Relaxed point defects in Co3Ir7 (C2/m)

Each is one defect in a periodic cell, named by the atoms that it adds and removes. Nearby atoms may have rearranged, and its site needn't be the most stable one. Unless it was free, the lattice is the bulk crystal's, which may come from another functional.

Cu in place of one Co atom (Co17CuIr42, net moment 2.3 μB), relaxed in r2SCAN:
60
Lattice="5.6977 -5.6655 5.2111 11.3955 0 10.4222 -2.1814 0 10.424" pbc="T T T"
Ir 3.089 -1.892 4.65
Co 5.703 -5.663 5.216
Co 5.711 -1.899 5.224
Ir 4.121 -3.775 6.227
Ir 6.744 -3.762 6.778
Co 2.596 -1.886 7.285
Ir 5.155 -1.886 7.819
Cu 7.766 -5.663 8.326
Co 7.714 -1.895 8.355
Ir 3.557 -3.776 8.845
Ir 6.181 -3.761 9.412
Ir 1.996 -1.886 9.843
Ir 8.787 -3.769 9.862
Co 4.618 -5.663 10.419
Co 11.409 -3.762 10.434
Co 4.609 -1.885 10.425
Ir 7.225 -5.663 11.017
Ir 7.223 -1.885 11.007
Ir 9.821 -5.663 11.444
Ir 3.034 -3.772 11.442
Ir 9.818 -1.886 11.439
Ir 12.458 -5.663 12.01
Ir 5.664 -3.773 12.004
Ir 12.441 -1.898 11.989
Co 8.294 -3.775 12.496
Co 1.505 -1.897 12.489
Ir 4.066 -5.663 13.028
Ir 10.853 -3.775 13.031
Ir 4.062 -1.886 13.031
Co 6.627 -5.663 13.56
Co 13.412 -3.766 13.566
Co 6.624 -1.884 13.567
Ir 9.253 -5.663 14.058
Ir 2.464 -3.777 14.054
Ir 9.255 -1.885 14.056
Ir 11.882 -5.663 14.62
Ir 5.099 -3.772 14.615
Ir 11.879 -1.9 14.623
Ir 14.477 -5.663 15.053
Ir 7.694 -3.774 15.054
Co 10.307 -3.776 15.636
Ir 6.135 -5.663 16.187
Ir 12.92 -3.777 16.217
Ir 6.138 -1.884 16.216
Ir 8.728 -5.663 16.658
Ir 8.732 -1.889 16.653
Ir 11.366 -5.663 17.219
Ir 11.362 -1.888 17.215
Co 13.992 -5.664 17.708
Co 7.203 -3.764 17.7
Ir 16.541 -5.663 18.241
Ir 9.761 -3.775 18.242
Co 12.322 -3.777 18.778
Ir 8.183 -5.663 19.286
Ir 8.162 -1.883 19.265
Ir 10.791 -5.663 19.832
Ir 10.797 -1.888 19.826
Ir 13.393 -5.664 20.265
Ir 11.836 -3.777 21.427
Co 12.903 -5.663 22.916

Cu in place of one Ir atom (Co18CuIr41, net moment 0.1 μB), relaxed in r2SCAN:
60
Lattice="5.6977 -5.6655 5.2111 11.3955 0 10.4222 -2.1814 0 10.424" pbc="T T T"
Ir 3.096 -1.877 4.631
Co 5.712 -1.893 5.224
Ir 4.126 -3.774 6.232
Ir 6.756 -3.772 6.792
Co 2.594 -1.889 7.284
Ir 5.159 -5.663 7.823
Ir 5.157 -1.888 7.818
Co 7.72 -1.887 8.348
Co 7.722 -5.663 8.366
Ir 3.559 -3.776 8.848
Ir 6.186 -3.779 9.406
Ir 8.793 -3.784 9.843
Ir 1.995 -1.889 9.848
Co 11.41 -3.768 10.435
Co 4.612 -1.884 10.424
Ir 7.22 -5.663 11.007
Ir 7.236 -1.896 10.991
Ir 9.811 -5.663 11.436
Ir 3.03 -3.772 11.446
Ir 9.824 -1.887 11.443
Ir 12.443 -5.663 11.984
Ir 5.65 -3.761 12.01
Ir 12.454 -1.888 12.003
Co 8.291 -3.772 12.495
Co 1.492 -1.902 12.496
Ir 4.064 -5.663 13.034
Ir 10.854 -3.773 13.03
Ir 4.064 -1.871 13.034
Co 6.623 -5.663 13.566
Co 13.417 -3.774 13.559
Co 6.628 -1.888 13.559
Ir 9.251 -5.663 14.052
Ir 2.468 -3.764 14.059
Ir 9.256 -1.885 14.059
Ir 11.893 -5.663 14.608
Ir 5.1 -3.778 14.623
Ir 11.883 -1.882 14.617
Ir 14.488 -5.663 15.054
Ir 7.692 -3.772 15.059
Co 3.522 -5.663 15.637
Co 10.31 -3.776 15.635
Ir 6.148 -5.663 16.236
Ir 12.934 -3.764 16.202
Ir 6.135 -1.889 16.217
Ir 8.739 -5.663 16.661
Ir 8.728 -1.889 16.657
Ir 11.377 -5.663 17.205
Ir 11.348 -1.9 17.222
Co 13.997 -5.663 17.702
Co 7.189 -3.76 17.707
Ir 9.762 -3.789 18.245
Co 12.326 -3.773 18.771
Cu 8.166 -5.663 19.266
Ir 8.166 -1.896 19.271
Ir 10.803 -5.663 19.814
Ir 10.798 -1.883 19.835
Ir 13.377 -5.663 20.26
Co 15.99 -5.663 20.845
Ir 11.833 -3.772 21.428
Co 12.901 -5.663 22.921

Bi in place of one Co atom (BiCo17Ir42, net moment 2.6 μB), relaxed in r2SCAN:
60
Lattice="5.6977 -5.6655 5.2111 11.3955 0 10.4222 -2.1814 0 10.424" pbc="T T T"
Ir 3.115 -1.952 4.704
Ir 4.114 -3.798 6.241
Ir 6.709 -3.694 6.731
Co 2.594 -1.895 7.299
Ir 5.144 -1.873 7.823
Bi 7.779 -5.663 8.312
Co 7.717 -1.883 8.346
Ir 3.555 -3.769 8.846
Ir 6.141 -3.704 9.442
Ir 1.993 -1.898 9.85
Ir 8.812 -3.709 9.914
Co 4.62 -5.663 10.425
Co 4.59 -1.865 10.429
Ir 7.216 -1.872 11.011
Ir 7.222 -5.663 11.098
Ir 9.813 -5.663 11.447
Ir 3.047 -3.784 11.439
Ir 9.811 -1.863 11.452
Ir 12.406 -1.966 11.941
Ir 12.453 -5.663 12.004
Ir 5.668 -3.764 12.009
Co 8.291 -3.767 12.51
Co 1.559 -1.974 12.456
Ir 4.074 -5.663 13.029
Ir 10.842 -3.788 13.034
Ir 4.067 -1.891 13.026
Co 6.625 -5.663 13.556
Co 13.414 -3.779 13.558
Co 6.628 -1.881 13.561
Ir 9.24 -5.663 14.063
Ir 2.471 -3.79 14.054
Ir 9.253 -1.892 14.057
Ir 11.878 -5.663 14.617
Ir 5.097 -3.761 14.601
Ir 11.839 -1.957 14.652
Ir 14.476 -5.663 15.057
Ir 7.692 -3.762 15.061
Co 3.523 -5.664 15.632
Co 10.288 -3.796 15.64
Co 3.522 -1.878 15.629
Ir 6.142 -5.663 16.097
Ir 12.914 -3.789 16.221
Ir 6.149 -1.868 16.208
Ir 8.717 -5.663 16.663
Ir 8.746 -1.877 16.65
Ir 11.354 -5.663 17.216
Ir 11.366 -1.896 17.22
Co 13.96 -5.664 17.72
Co 7.256 -3.686 17.666
Ir 16.479 -5.663 18.238
Ir 9.765 -3.77 18.237
Co 12.326 -3.78 18.773
Ir 8.271 -5.663 19.317
Ir 8.169 -1.871 19.265
Ir 10.831 -5.663 19.826
Ir 10.795 -1.9 19.812
Ir 13.408 -5.663 20.266
Co 9.22 -3.782 20.84
Ir 11.846 -3.792 21.419
Co 12.903 -5.663 22.922

Bi in place of one Ir atom (BiCo18Ir41, net moment 0.2 μB), relaxed in r2SCAN:
60
Lattice="5.6977 -5.6655 5.2111 11.3955 0 10.4222 -2.1814 0 10.424" pbc="T T T"
Ir -0.535 0 2.598
Co 1.974 0 3.249
Ir 3.081 -1.895 4.637
Co 5.692 -1.88 5.212
Co -1.08 0 5.213
Ir 1.519 0 5.778
Ir 4.104 -3.778 6.234
Ir 4.12 0 6.218
Ir 6.709 -3.693 6.819
Ir 6.751 0 6.78
Co 2.584 -1.889 7.272
Ir 5.138 -1.873 7.821
Ir -1.617 0 7.837
Co 0.962 0 8.253
Co 7.714 -1.874 8.355
Ir 3.565 -3.796 8.841
Ir 3.537 0 8.848
Ir 6.182 -3.768 9.409
Ir 6.183 0 9.398
Ir 8.779 -3.771 9.848
Ir 2.036 -1.95 9.799
Ir 8.771 0 9.844
Co 11.39 -3.786 10.423
Co 4.603 -1.887 10.414
Co 11.302 0 10.401
Ir 7.218 -1.889 10.997
Bi 0.432 0 11.039
Ir 3.042 -3.793 11.447
Ir 9.802 -1.888 11.445
Ir 3.116 0 11.432
Ir 5.667 -3.775 12.006
Ir 12.407 -1.972 12.03
Ir 5.686 0 12.003
Co 8.282 -3.777 12.483
Co 8.281 0 12.493
Co 1.522 -1.989 12.556
Ir 10.835 -3.793 13.032
Ir 4.056 -1.883 13.02
Co 13.412 -3.791 13.566
Co 6.627 -1.873 13.55
Ir 2.442 0 14.037
Ir 2.471 -3.788 14.07
Ir 9.263 -1.87 14.052
Ir 5.087 -3.711 14.591
Ir 11.88 -1.897 14.62
Ir 5.091 0 14.609
Ir 7.733 -3.715 15.01
Ir 7.69 0 15.058
Co 10.301 -3.778 15.625
Ir 12.916 -3.777 16.208
Ir 6.136 -1.885 16.211
Ir 8.74 -1.873 16.658
Ir 11.365 -1.891 17.218
Co 7.202 0 17.716
Co 7.22 -3.677 17.767
Ir 9.754 -3.783 18.231
Co 12.325 -3.792 18.761
Ir 8.169 -1.878 19.281
Ir 10.785 -1.955 19.802
Ir 11.834 -3.78 21.422

Ga in place of one Co atom (Co17GaIr42, net moment 2.6 μB), relaxed in r2SCAN:
60
Lattice="5.6977 -5.6655 5.2111 11.3955 0 10.4222 -2.1814 0 10.424" pbc="T T T"
Ir 3.094 -1.902 4.655
Ir 4.122 -3.783 6.233
Ir 6.74 -3.746 6.769
Co 2.598 -1.889 7.286
Ir 5.154 -1.885 7.821
Ga 7.733 -5.663 8.328
Co 7.716 -1.888 8.354
Ir 3.559 -3.775 8.847
Ir 6.178 -3.755 9.418
Ir 1.995 -1.887 9.845
Ir 8.792 -3.759 9.867
Co 4.613 -5.663 10.421
Co 4.605 -1.879 10.425
Ir 7.227 -5.663 11.039
Ir 7.223 -1.884 11.005
Ir 9.822 -5.663 11.44
Ir 3.037 -3.775 11.443
Ir 9.82 -1.878 11.444
Ir 12.455 -5.663 12.005
Ir 5.666 -3.771 12.005
Ir 12.438 -1.915 11.981
Co 8.296 -3.772 12.498
Co 1.526 -1.918 12.478
Ir 4.07 -5.663 13.029
Ir 10.851 -3.776 13.032
Ir 4.065 -1.888 13.032
Co 6.627 -5.663 13.561
Co 13.414 -3.773 13.565
Co 6.624 -1.886 13.565
Ir 9.25 -5.663 14.056
Ir 2.467 -3.78 14.056
Ir 9.257 -1.886 14.058
Ir 11.882 -5.663 14.619
Ir 5.101 -3.774 14.616
Ir 11.875 -1.905 14.629
Ir 14.479 -5.663 15.056
Ir 7.693 -3.774 15.056
Co 3.526 -5.663 15.638
Co 10.302 -3.781 15.636
Co 3.524 -1.89 15.638
Ir 6.14 -5.663 16.199
Ir 12.92 -3.777 16.217
Ir 6.141 -1.88 16.214
Ir 8.734 -5.663 16.655
Ir 8.735 -1.886 16.654
Ir 11.364 -5.663 17.219
Ir 11.364 -1.89 17.216
Co 13.98 -5.663 17.711
Co 7.224 -3.743 17.689
Ir 16.522 -5.663 18.236
Ir 9.763 -3.773 18.243
Co 12.321 -3.774 18.777
Ir 8.176 -5.663 19.278
Ir 8.165 -1.881 19.267
Ir 10.797 -5.663 19.829
Ir 10.798 -1.887 19.827
Ir 13.392 -5.663 20.264
Co 9.221 -3.771 20.849
Ir 11.839 -3.781 21.426
Co 12.905 -5.663 22.917

Ga in place of one Ir atom (Co18GaIr41, net moment 0.1 μB), relaxed in r2SCAN:
60
Lattice="5.6977 -5.6655 5.2111 11.3955 0 10.4222 -2.1814 0 10.424" pbc="T T T"
Ir 3.094 -1.879 4.629
Co 5.713 -1.903 5.232
Ir 4.125 -3.776 6.233
Ir 6.761 -3.776 6.798
Co 2.594 -1.894 7.282
Ir 5.158 -5.663 7.822
Ir 5.156 -1.892 7.822
Co 7.718 -1.888 8.348
Co 7.691 -5.663 8.362
Ir 3.556 -3.776 8.846
Ir 6.184 -3.778 9.409
Ir 8.791 -3.782 9.841
Ir 1.995 -1.891 9.846
Co 11.41 -3.758 10.443
Co 4.612 -1.887 10.424
Ir 7.224 -5.663 11.01
Ir 7.23 -1.89 10.995
Ir 3.035 -3.773 11.444
Ir 9.822 -1.885 11.444
Ir 9.81 -5.663 11.458
Ir 12.445 -5.663 11.989
Ir 5.657 -3.767 12.009
Ir 12.459 -1.885 12.009
Co 8.292 -3.767 12.493
Co 1.493 -1.917 12.479
Ir 4.065 -5.663 13.034
Ir 10.854 -3.769 13.033
Ir 4.071 -1.881 13.031
Co 6.626 -5.663 13.566
Co 13.416 -3.773 13.559
Co 6.629 -1.887 13.561
Ir 9.25 -5.663 14.05
Ir 2.465 -3.771 14.058
Ir 9.254 -1.885 14.057
Ir 11.891 -5.663 14.608
Ir 5.102 -3.779 14.624
Ir 11.881 -1.882 14.62
Ir 14.485 -5.663 15.055
Ir 7.693 -3.77 15.057
Co 3.523 -5.663 15.637
Co 10.31 -3.774 15.636
Ir 6.145 -5.663 16.232
Ir 12.928 -3.771 16.206
Ir 6.134 -1.885 16.214
Ir 8.74 -5.663 16.649
Ir 8.732 -1.888 16.655
Ir 11.369 -5.663 17.209
Ir 11.355 -1.893 17.22
Co 13.996 -5.663 17.705
Co 7.191 -3.744 17.69
Ir 9.769 -3.779 18.241
Co 12.327 -3.774 18.772
Ga 8.161 -5.663 19.258
Ir 8.163 -1.89 19.269
Ir 10.817 -5.663 19.82
Ir 10.799 -1.882 19.836
Ir 13.388 -5.663 20.264
Co 15.992 -5.663 20.846
Ir 11.832 -3.776 21.425
Co 12.901 -5.663 22.92

Ca in place of one Co atom (CaCo17Ir42, net moment 2.4 μB), relaxed in r2SCAN:
60
Lattice="5.6977 -5.6655 5.2111 11.3955 0 10.4222 -2.1814 0 10.424" pbc="T T T"
Co 0.016 0 0.018
Ca 2.084 0 3.097
Ir 3.115 -1.942 4.706
Co -1.064 0 5.2
Ir 1.524 0 5.852
Ir 4.113 -3.808 6.241
Ir 4.101 0 6.231
Ir 6.696 -3.708 6.723
Ir 6.756 0 6.799
Co 2.593 -1.895 7.295
Ir 5.144 -1.881 7.823
Ir -1.626 0 7.817
Co 0.93 0 8.333
Co 7.708 -1.92 8.351
Ir 3.557 -3.774 8.849
Ir 3.544 0 8.857
Ir 6.148 -3.718 9.429
Ir 6.181 0 9.403
Ir 1.988 -1.898 9.849
Ir 8.774 0 9.841
Ir 8.813 -3.723 9.917
Co 4.582 -1.86 10.431
Ir 0.429 0 10.874
Ir 7.209 -1.88 11.006
Ir 3.043 -3.786 11.441
Ir 9.811 -1.858 11.453
Ir 2.982 0 11.466
Ir 12.394 -1.958 11.934
Ir 5.664 -3.773 11.999
Ir 5.65 0 12.003
Co 8.291 -3.771 12.506
Co 1.553 -1.966 12.458
Co 8.246 0 12.507
Ir 10.842 -3.785 13.034
Ir 4.063 -1.887 13.023
Ir 10.771 0 13.024
Co 13.406 -3.746 13.563
Co 6.625 -1.889 13.559
Ir 2.461 -3.785 14.051
Ir 9.254 -1.891 14.06
Ir 2.563 0 14.116
Ir 5.091 -3.761 14.598
Ir 11.846 -1.947 14.64
Ir 5.14 0 14.619
Ir 7.686 -3.768 15.06
Ir 7.704 0 15.056
Co 10.28 -3.806 15.642
Co 3.519 -1.872 15.629
Ir 12.906 -3.786 16.217
Ir 6.142 -1.881 16.216
Ir 8.741 -1.879 16.652
Ir 11.362 -1.893 17.21
Co 7.251 -3.7 17.669
Co 7.202 0 17.707
Ir 9.76 -3.779 18.234
Co 12.323 -3.777 18.77
Ir 8.159 -1.881 19.263
Ir 10.789 -1.905 19.809
Co 9.216 -3.794 20.84
Ir 11.84 -3.784 21.427

Ca in place of one Ir atom (CaCo18Ir41, net moment 0.7 μB), relaxed in r2SCAN:
60
Lattice="5.6977 -5.6655 5.2111 11.3955 0 10.4222 -2.1814 0 10.424" pbc="T T T"
Ir -0.523 0 2.599
Co 2.046 0 3.113
Ir 3.089 -1.89 4.639
Co 5.702 -1.897 5.221
Co -1.09 0 5.213
Ir 1.532 0 5.795
Ir 4.118 -3.782 6.233
Ir 4.129 0 6.227
Ir 6.755 -3.77 6.792
Ir 6.753 0 6.804
Co 2.593 -1.907 7.264
Ir 5.15 -1.896 7.823
Co 7.713 -1.886 8.35
Co 0.925 0 8.381
Ir 3.518 0 8.735
Ir 3.565 -3.793 8.846
Ir 6.203 -3.791 9.4
Ir 6.128 0 9.433
Ir 1.965 -1.931 9.772
Ir 8.756 0 9.845
Ir 8.787 -3.775 9.851
Co 11.4 -3.768 10.432
Co 4.667 -1.989 10.38
Co 11.375 0 10.426
Ir 7.218 -1.891 10.993
Ir 0.344 0 10.964
Ir 3.022 -3.735 11.444
Ir 9.815 -1.884 11.444
Ca 3.048 0 11.426
Ir 5.662 -3.78 11.998
Ir 12.453 -1.895 12.003
Ir 5.763 0 12.065
Co 8.291 -3.758 12.475
Co 1.438 -1.982 12.549
Co 8.309 0 12.499
Ir 10.848 -3.77 13.034
Ir 4.08 -1.919 13.087
Co 13.411 -3.78 13.561
Co 6.628 -1.873 13.558
Ir 2.45 -3.789 14.061
Ir 9.263 -1.873 14.057
Ir 2.481 0 14.119
Ir 5.089 -3.793 14.62
Ir 11.901 -1.874 14.611
Ir 5.084 0 14.608
Ir 7.662 -3.735 14.983
Ir 7.699 0 15.078
Co 10.365 -3.677 15.591
Ir 12.916 -3.775 16.204
Ir 6.126 -1.884 16.216
Ir 8.72 -1.931 16.655
Ir 11.359 -1.886 17.209
Co 7.195 0 17.708
Co 7.135 -3.684 17.76
Ir 9.754 0 18.223
Ir 9.778 -3.746 18.298
Co 12.326 -3.792 18.769
Ir 8.148 -1.877 19.272
Ir 10.787 -1.872 19.831
Ir 11.824 -3.781 21.427

Si in place of one Co atom (Co17Ir42Si, net moment 2.8 μB), relaxed in r2SCAN:
60
Lattice="5.6977 -5.6655 5.2111 11.3955 0 10.4222 -2.1814 0 10.424" pbc="T T T"
Si 1.97 0 3.122
Ir 3.077 -1.884 4.624
Ir 1.526 0 5.813
Ir 4.12 -3.78 6.23
Ir 4.125 0 6.22
Ir 6.754 -3.759 6.791
Ir 6.75 0 6.789
Co 2.595 -1.891 7.28
Ir 5.15 -1.889 7.818
Ir -1.631 0 7.82
Co 7.714 -1.881 8.353
Co 0.926 0 8.353
Ir 3.552 -3.776 8.845
Ir 3.549 0 8.839
Ir 6.179 -3.773 9.413
Ir 6.183 0 9.406
Ir 8.775 -3.781 9.835
Ir 1.992 -1.886 9.844
Ir 8.781 0 9.845
Co 4.603 -1.884 10.421
Co -2.178 0 10.419
Ir 7.223 -1.891 11.001
Ir 0.445 0 11.056
Ir 3.033 -3.779 11.441
Ir 9.818 -1.886 11.441
Ir 3.048 0 11.438
Ir 5.662 -3.774 12.007
Ir 12.452 -1.906 12.002
Ir 5.668 0 12.006
Co 8.293 -3.775 12.491
Co 1.525 -1.923 12.477
Co 8.279 0 12.497
Ir 10.848 -3.777 13.029
Ir 4.065 -1.893 13.034
Ir 10.841 0 13.022
Co 13.412 -3.784 13.564
Co 6.619 -1.892 13.564
Ir 2.437 0 14.037
Ir 2.466 -3.781 14.059
Ir 9.25 -1.89 14.056
Ir 5.1 -3.784 14.624
Ir 11.876 -1.893 14.624
Ir 5.085 0 14.613
Ir 7.684 0 15.049
Ir 7.69 -3.779 15.055
Co 10.301 -3.782 15.633
Co 3.517 -1.892 15.632
Co 10.296 0 15.635
Ir 12.921 -3.775 16.212
Ir 6.136 -1.882 16.211
Ir 8.73 -1.887 16.652
Ir 11.36 -1.892 17.218
Co 7.223 -3.743 17.688
Co 7.203 0 17.704
Ir 9.763 -3.773 18.245
Co 12.317 -3.774 18.775
Ir 8.164 -1.884 19.27
Ir 10.797 -1.882 19.835
Co 9.214 -3.773 20.844
Ir 11.834 -3.784 21.422

Si in place of one Ir atom (Co18Ir41Si, net moment 0.2 μB), relaxed in r2SCAN:
60
Lattice="5.6977 -5.6655 5.2111 11.3955 0 10.4222 -2.1814 0 10.424" pbc="T T T"
Ir -0.545 0 2.604
Co 2.001 0 3.133
Ir 3.129 -1.833 4.589
Co 5.703 -1.896 5.23
Ir 1.526 0 5.803
Ir 4.117 -3.773 6.227
Ir 4.125 0 6.241
Ir 6.756 -3.778 6.795
Ir 6.754 0 6.795
Co 2.593 -1.896 7.278
Ir 5.152 -1.896 7.826
Ir -1.635 0 7.818
Co 7.714 -1.897 8.354
Co 0.925 0 8.352
Ir 3.554 -3.778 8.843
Ir 3.549 0 8.843
Ir 6.186 -3.782 9.407
Ir 6.184 0 9.403
Ir 8.827 -3.833 9.8
Ir 1.991 -1.893 9.842
Ir 8.779 0 9.846
Co 11.401 -3.769 10.441
Co 4.607 -1.891 10.427
Ir 7.227 -1.898 10.996
Ir 0.431 0 11
Ir 3.031 -3.774 11.439
Ir 9.814 -1.893 11.438
Ir 3.014 0 11.465
Ir 5.653 -3.766 12.006
Ir 12.453 -1.888 12.006
Ir 5.666 0 12.002
Co 8.291 -3.77 12.489
Co 1.492 -1.901 12.475
Co 8.295 0 12.493
Ir 10.85 -3.769 13.037
Ir 4.039 -1.867 13.046
Co 13.412 -3.769 13.565
Co 6.617 -1.888 13.564
Ir 2.458 -3.78 14.054
Ir 9.252 -1.887 14.055
Si 2.491 0 14.063
Ir 5.095 -3.778 14.619
Ir 11.884 -1.883 14.618
Ir 5.079 0 14.621
Ir 7.689 -3.773 15.053
Ir 7.681 0 15.052
Co 10.304 -3.775 15.638
Co 10.291 0 15.633
Ir 12.925 -3.768 16.207
Ir 6.13 -1.888 16.214
Ir 8.728 -1.892 16.651
Ir 11.351 -1.899 17.217
Co 7.189 -3.764 17.686
Co 7.202 0 17.704
Ir 9.737 -3.799 18.257
Co 12.315 -3.778 18.775
Ir 8.155 -1.885 19.265
Ir 10.793 -1.888 19.83
Co 9.212 0 20.842
Ir 11.828 -3.777 21.425

Pd in place of one Co atom (Co17Ir42Pd, net moment 2.2 μB), relaxed in r2SCAN:
60
Lattice="5.6977 -5.6655 5.2111 11.3955 0 10.4222 -2.1814 0 10.424" pbc="T T T"
Pd 2.085 0 3.111
Ir 3.093 -1.917 4.666
Co 5.704 -1.894 5.218
Co -1.08 0 5.211
Ir 1.522 0 5.812
Ir 4.115 -3.784 6.231
Ir 4.116 0 6.235
Ir 6.725 -3.751 6.76
Ir 6.755 0 6.795
Co 2.59 -1.886 7.285
Ir 5.149 -1.883 7.818
Co 7.711 -1.895 8.348
Co 0.926 0 8.343
Ir 3.55 -3.775 8.843
Ir 3.549 0 8.847
Ir 6.166 -3.744 9.417
Ir 6.18 0 9.406
Ir 1.992 -1.891 9.844
Ir 8.774 0 9.841
Ir 8.791 -3.749 9.877
Co 11.402 -3.772 10.429
Co 4.602 -1.885 10.424
Co 11.391 0 10.423
Ir 0.431 0 10.936
Ir 7.218 -1.882 11.007
Ir 3.031 -3.776 11.441
Ir 9.813 -1.881 11.442
Ir 3.02 0 11.447
Ir 5.661 -3.776 12.003
Ir 12.423 -1.915 11.971
Ir 5.661 0 12.005
Co 8.288 -3.779 12.496
Co 1.504 -1.908 12.491
Co 8.285 0 12.499
Ir 10.846 -3.783 13.029
Ir 4.059 -1.888 13.027
Ir 10.833 0 13.034
Co 13.408 -3.771 13.559
Co 6.623 -1.883 13.566
Ir 2.459 -3.782 14.053
Ir 9.247 -1.89 14.054
Ir 2.52 0 14.086
Ir 5.094 -3.772 14.606
Ir 11.864 -1.922 14.628
Ir 5.106 0 14.621
Ir 7.69 -3.775 15.055
Ir 7.703 0 15.056
Co 10.3 -3.78 15.636
Ir 12.916 -3.784 16.218
Ir 6.135 -1.886 16.213
Ir 8.729 -1.889 16.652
Ir 11.358 -1.89 17.214
Co 7.202 -3.758 17.702
Co 7.198 0 17.706
Ir 9.756 -3.778 18.238
Ir 9.758 0 18.237
Co 12.32 -3.783 18.777
Ir 8.157 -1.883 19.264
Ir 10.792 -1.894 19.817
Ir 11.832 -3.78 21.424

Pd in place of one Ir atom (Co18Ir41Pd, net moment 0.1 μB), relaxed in r2SCAN:
60
Lattice="5.6977 -5.6655 5.2111 11.3955 0 10.4222 -2.1814 0 10.424" pbc="T T T"
Ir 3.074 -1.903 4.648
Co 5.718 -1.902 5.23
Ir 4.126 -3.777 6.233
Ir 6.756 -3.774 6.792
Co 2.593 -1.888 7.286
Ir 5.155 -5.663 7.823
Ir 5.157 -1.887 7.817
Co 7.719 -1.882 8.348
Co 7.701 -5.663 8.37
Ir 3.556 -3.776 8.847
Ir 6.183 -3.776 9.407
Ir 1.995 -1.888 9.847
Ir 8.772 -3.758 9.859
Co 11.416 -3.759 10.44
Co 4.613 -1.885 10.421
Ir 7.224 -5.663 11.002
Ir 7.23 -1.889 10.997
Ir 3.031 -3.776 11.444
Ir 9.823 -1.884 11.444
Ir 9.805 -5.663 11.454
Ir 12.442 -5.663 11.985
Ir 5.658 -3.77 12.007
Ir 12.453 -1.887 12.004
Co 8.291 -3.773 12.497
Co 1.493 -1.918 12.487
Ir 4.064 -5.663 13.033
Ir 10.855 -3.774 13.028
Ir 4.08 -1.892 13.02
Co 6.625 -5.663 13.566
Co 13.417 -3.778 13.559
Co 6.631 -1.888 13.559
Ir 9.253 -5.663 14.054
Ir 2.469 -3.765 14.06
Ir 9.254 -1.885 14.058
Ir 11.893 -5.663 14.61
Ir 5.1 -3.78 14.623
Ir 11.881 -1.885 14.618
Ir 14.488 -5.663 15.054
Ir 7.692 -3.773 15.058
Co 3.524 -5.663 15.639
Co 10.311 -3.776 15.632
Ir 6.149 -5.663 16.238
Ir 12.928 -3.772 16.208
Ir 6.135 -1.886 16.216
Ir 8.748 -5.664 16.638
Ir 8.729 -1.885 16.655
Ir 11.368 -5.663 17.209
Ir 11.357 -1.891 17.219
Co 13.992 -5.663 17.703
Co 7.19 -3.743 17.699
Ir 9.778 -3.769 18.231
Co 12.328 -3.773 18.77
Pd 8.151 -5.663 19.259
Ir 8.167 -1.896 19.272
Ir 10.819 -5.663 19.815
Ir 10.798 -1.881 19.834
Ir 13.385 -5.663 20.262
Co 15.998 -5.663 20.846
Ir 11.833 -3.775 21.427
Co 12.9 -5.663 22.922

Ti in place of one Co atom (Co17Ir42Ti, net moment 2.8 μB), relaxed in r2SCAN:
60
Lattice="5.6977 -5.6655 5.2111 11.3955 0 10.4222 -2.1814 0 10.424" pbc="T T T"
Ir 3.083 -1.885 4.629
Ir 4.112 -3.762 6.233
Ir 6.762 -3.762 6.804
Co 2.574 -1.858 7.296
Ir 5.152 -5.663 7.832
Ir 5.152 -1.885 7.817
Co 7.713 -5.663 8.345
Co 7.721 -1.864 8.364
Ir 3.559 -3.772 8.842
Ir 6.189 -3.774 9.406
Ir 8.781 -3.776 9.84
Ir 1.997 -1.885 9.848
Co 4.611 -5.663 10.424
Co 4.611 -1.902 10.424
Ir 7.219 -5.663 10.999
Ir 7.225 -1.885 11.001
Ir 9.816 -5.663 11.441
Ir 3.033 -3.774 11.444
Ir 9.81 -1.899 11.443
Ir 12.452 -5.663 12.003
Ir 5.664 -3.772 12.008
Ir 12.459 -1.899 12.015
Co 8.272 -3.803 12.507
Co 1.502 -1.864 12.485
Ir 4.069 -5.663 13.017
Ir 10.85 -3.775 13.028
Ir 4.07 -1.886 13.032
Co 6.625 -5.663 13.565
Co 13.418 -3.797 13.575
Co 6.649 -1.857 13.552
Ir 2.46 -3.762 14.045
Ir 9.251 -5.663 14.059
Ir 9.256 -1.889 14.054
Ir 11.857 -5.663 14.62
Ir 5.111 -3.763 14.616
Ir 11.887 -1.887 14.617
Ir 14.461 -5.663 15.053
Ir 7.695 -3.776 15.059
Ti 3.522 -5.662 15.637
Co 10.309 -3.759 15.635
Co 3.52 -1.889 15.636
Ir 6.158 -5.663 16.219
Ir 12.923 -3.776 16.212
Ir 6.139 -1.886 16.22
Ir 8.762 -5.663 16.651
Ir 8.731 -1.887 16.655
Ir 11.367 -5.663 17.213
Ir 11.362 -1.889 17.218
Co 13.991 -5.663 17.708
Co 7.2 -3.797 17.696
Ir 9.768 -3.775 18.244
Co 12.347 -3.803 18.764
Ir 8.165 -5.663 19.268
Ir 8.158 -1.899 19.257
Ir 10.802 -5.663 19.83
Ir 10.808 -1.898 19.828
Ir 13.4 -5.663 20.273
Co 9.218 -3.773 20.848
Ir 11.837 -3.775 21.431
Co 12.903 -5.663 22.926
